Relaxed structures: Cmce Ga(100) on F-43m InAs(111)A

2 cells of Ga(100) on 4 of InAs(111)A, with [011] along [10-1]; the film is strained by −1.4% and −4.0% in the plane and +3.1% along its normal. The learned potential PET-MAD placed the film on the substrate, for up to three pairs of terminations. DFT then relaxed up to 6 Å on each side of the interface, with the rest of the substrate held and the rest of the film rigid, and the same atoms of each slab alone.

The interface (As28Ga48In28), relaxed in r2SCAN+rVV10:
104
Lattice="8.6093 0 0 -4.3047 7.4559 0 0 0 50.4" pbc="T T F"
As 4.307 2.415 6.847
As -2.089 6.244 6.846
As 2.097 6.245 6.846
In 2.574 3.971 8.023
In 6.053 3.959 8.015
In 4.309 6.977 8.014
In 0.003 7.455 8.012
As 0 0.017 10.606
As -2.137 3.715 10.611
As 2.136 3.714 10.613
As 0 7.451 10.641
In 2.167 1.229 11.495
In 6.443 1.23 11.495
In -0.002 4.984 11.496
In 4.304 4.97 11.505
As 2.152 1.243 14.131
As 6.457 1.243 14.131
As 0 4.971 14.131
As 4.305 4.971 14.131
In 0 2.485 15.009
In 4.305 2.485 15.009
In -2.152 6.213 15.009
In 2.152 6.213 15.009
As 0 2.485 17.645
As 4.305 2.485 17.645
As -2.152 6.213 17.645
As 2.152 6.213 17.645
In 0 0 18.524
In 4.305 0 18.524
In -2.152 3.728 18.524
In 2.152 3.728 18.524
As 0 0 21.16
As 4.305 0 21.16
As -2.152 3.728 21.16
As 2.152 3.728 21.16
In 2.152 1.243 22.039
In 6.457 1.243 22.039
In 0 4.971 22.039
In 4.305 4.971 22.039
As 2.152 1.243 24.675
As 6.457 1.243 24.675
As 0 4.971 24.675
As 4.305 4.971 24.675
In -0.013 2.472 25.547
In -2.147 6.217 25.539
In 2.159 6.231 25.539
In 4.308 2.482 25.558
As -0.069 2.435 28.182
As 4.28 2.491 28.201
As -2.053 6.187 28.162
As 2.231 6.345 28.168
In 2.084 3.807 28.778
In 4.342 0.009 29.166
In 6.426 3.723 29.157
In -4.154 7.429 29.186
As 1.406 4.271 31.287
Ga 5.967 4.431 31.736
Ga 4.609 0.699 31.808
Ga -3.418 6.936 31.811
Ga 6.683 2.006 32.119
Ga -0.528 5.775 32.082
Ga 0.521 2.036 32.216
Ga 3.484 5.079 32.327
Ga 3.098 2.449 32.687
Ga 1.501 0.274 34.316
Ga 6.068 3.459 34.294
Ga -0.401 7.187 34.291
Ga 3.488 6.604 34.394
Ga 6.117 0.925 34.505
Ga -0.308 4.643 34.535
Ga 1.38 2.87 34.69
Ga 3.738 4.016 34.732
Ga 4.583 0.9 36.718
Ga 0.64 1.575 36.746
Ga -1.912 4.618 36.682
Ga 0.373 5.806 36.747
Ga -3.473 6.489 36.708
Ga 6.869 2.07 36.784
Ga 2.77 5.396 36.8
Ga 2.986 2.719 36.861
Ga 1.511 0.26 39.014
Ga 6.17 0.88 39.012
Ga 1.387 2.808 39.02
Ga 6.045 3.428 39.022
Ga 3.664 3.988 39.014
Ga -0.287 4.607 39.012
Ga 3.54 6.536 39.02
Ga -0.412 7.156 39.022
Ga 4.526 0.876 41.299
Ga 0.687 1.682 41.301
Ga 6.871 2.006 41.295
Ga 3.034 2.815 41.292
Ga -1.931 4.604 41.299
Ga 2.84 5.41 41.301
Ga 0.414 5.734 41.295
Ga -3.423 6.543 41.292
Ga 1.558 0.452 43.583
Ga 6.03 0.746 43.587
Ga 1.531 2.955 43.583
Ga 6.004 3.246 43.585
Ga 3.71 4.18 43.583
Ga -0.427 4.474 43.587
Ga 3.683 6.683 43.583
Ga -0.453 6.974 43.585

The strained slab of Cmce Ga(100) alone (Ga48), relaxed in r2SCAN+rVV10:
48
Lattice="8.6093 0 0 -4.3047 7.4559 0 0 0 25.6" pbc="T T F"
Ga 4.738 1.063 7.125
Ga 0.66 1.452 7.124
Ga 6.917 2.291 7.125
Ga 2.836 2.681 7.122
Ga -1.719 4.791 7.125
Ga 2.813 5.18 7.124
Ga 0.46 6.019 7.125
Ga -3.621 6.409 7.122
Ga 1.502 0.209 9.43
Ga 6.234 0.948 9.43
Ga 1.341 2.788 9.43
Ga 6.071 3.527 9.432
Ga 3.655 3.937 9.43
Ga -0.223 4.676 9.43
Ga 3.493 6.516 9.43
Ga -0.386 7.255 9.432
Ga 4.606 0.98 11.697
Ga 0.661 1.601 11.694
Ga 6.914 2.136 11.693
Ga 2.967 2.756 11.694
Ga -1.851 4.708 11.697
Ga 2.814 5.329 11.694
Ga 0.457 5.864 11.693
Ga -3.49 6.484 11.694
Ga 1.521 0.284 13.921
Ga 6.18 0.903 13.919
Ga 1.397 2.831 13.927
Ga 6.055 3.451 13.929
Ga 3.674 4.012 13.921
Ga -0.277 4.631 13.919
Ga 3.55 6.559 13.927
Ga -0.402 7.179 13.929
Ga 4.536 0.899 16.206
Ga 0.697 1.706 16.208
Ga 6.88 2.029 16.202
Ga 3.044 2.838 16.199
Ga -1.921 4.627 16.206
Ga 2.849 5.434 16.208
Ga 0.423 5.757 16.202
Ga -3.413 6.566 16.199
Ga 1.568 0.475 18.49
Ga 6.039 0.769 18.494
Ga 1.541 2.979 18.49
Ga 6.014 3.269 18.492
Ga 3.72 4.203 18.49
Ga -0.418 4.497 18.494
Ga 3.693 6.707 18.49
Ga -0.443 6.997 18.492

The interface (As28Ga48In28), relaxed in r2SCAN+rVV10:
104
Lattice="8.6093 0 0 -4.3047 7.4559 0 0 0 50.4" pbc="T T F"
In 0.003 7.455 6.717
As 0 2.475 7.747
As 4.303 2.349 8.225
As -2.032 6.274 8.226
As 2.045 6.272 8.223
In 0.004 0.141 8.922
In -2.024 3.646 8.919
In 2.021 3.648 8.924
In 0.009 7.454 9.566
As -2.154 3.729 11.621
As 2.155 3.73 11.623
As 4.305 7.451 11.621
As 4.305 0.002 12.055
In 2.152 1.243 12.581
In 6.457 1.243 12.581
In 0 4.971 12.581
In 4.305 4.971 12.581
As 2.152 1.243 15.217
As 6.457 1.243 15.217
As 0 4.971 15.217
As 4.305 4.971 15.217
In 0 2.485 16.096
In 4.305 2.485 16.096
In -2.152 6.213 16.096
In 2.152 6.213 16.096
As 0 2.485 18.732
As 4.305 2.485 18.732
As -2.152 6.213 18.732
As 2.152 6.213 18.732
In 0 0 19.61
In 4.305 0 19.61
In -2.152 3.728 19.61
In 2.152 3.728 19.61
As 0 0 22.246
As 4.305 0 22.246
As -2.152 3.728 22.246
As 2.152 3.728 22.246
In 2.152 1.243 23.125
In 6.457 1.243 23.125
In 0 4.971 23.125
In 4.305 4.971 23.125
As 2.168 1.235 25.748
As 6.498 1.202 25.748
As 4.264 4.95 25.742
As -0.045 4.96 25.792
In 4.351 2.457 26.572
In -2.225 6.215 26.634
In 0.025 2.461 26.663
In 2.122 6.181 26.676
As 4.33 2.423 29.204
As 0.076 2.186 29.318
As -2.349 6.266 29.308
As 2.472 6.364 29.295
In -2.012 3.704 29.85
In 2.105 3.809 29.785
In 0.05 7.27 29.821
Ga -3.241 6.819 31.709
Ga 0.858 1.872 32.007
Ga 3.123 5.777 32.194
Ga 5.411 2.414 32.34
Ga 3.095 3.187 32.409
Ga 1.249 7.344 32.432
Ga -0.908 3.532 32.512
Ga -0.999 6.124 32.485
Ga 2.35 1.786 34.547
Ga 0.131 0.586 34.557
Ga 6.358 1.151 34.617
Ga 2.276 4.377 34.634
Ga 4.576 5.54 34.577
Ga 4.031 0.015 34.696
Ga 6.163 3.708 34.69
Ga -0.105 4.873 34.662
Ga 0.753 1.855 36.842
Ga 3.072 2.981 36.846
Ga 5.439 2.509 36.887
Ga -0.848 3.662 36.893
Ga 2.942 5.576 36.865
Ga -1.028 6.253 36.896
Ga -3.394 6.755 36.877
Ga 1.326 7.374 36.887
Ga 0.093 0.618 39.106
Ga 6.321 1.179 39.098
Ga 2.37 1.798 39.097
Ga 6.197 3.727 39.105
Ga 2.245 4.346 39.106
Ga -0.136 4.907 39.098
Ga 4.522 5.526 39.097
Ga -0.26 7.455 39.105
Ga 5.691 0.006 41.376
Ga 0.726 1.794 41.383
Ga 5.497 2.601 41.385
Ga 3.071 2.924 41.379
Ga -0.766 3.734 41.376
Ga 2.879 5.522 41.383
Ga -0.96 6.329 41.385
Ga -3.386 6.652 41.379
Ga 4.188 0.146 43.667
Ga 0.052 0.436 43.669
Ga 6.367 1.371 43.667
Ga 2.23 1.664 43.671
Ga 6.34 3.874 43.667
Ga 2.204 4.165 43.669
Ga -0.09 5.098 43.667
Ga 4.382 5.392 43.671
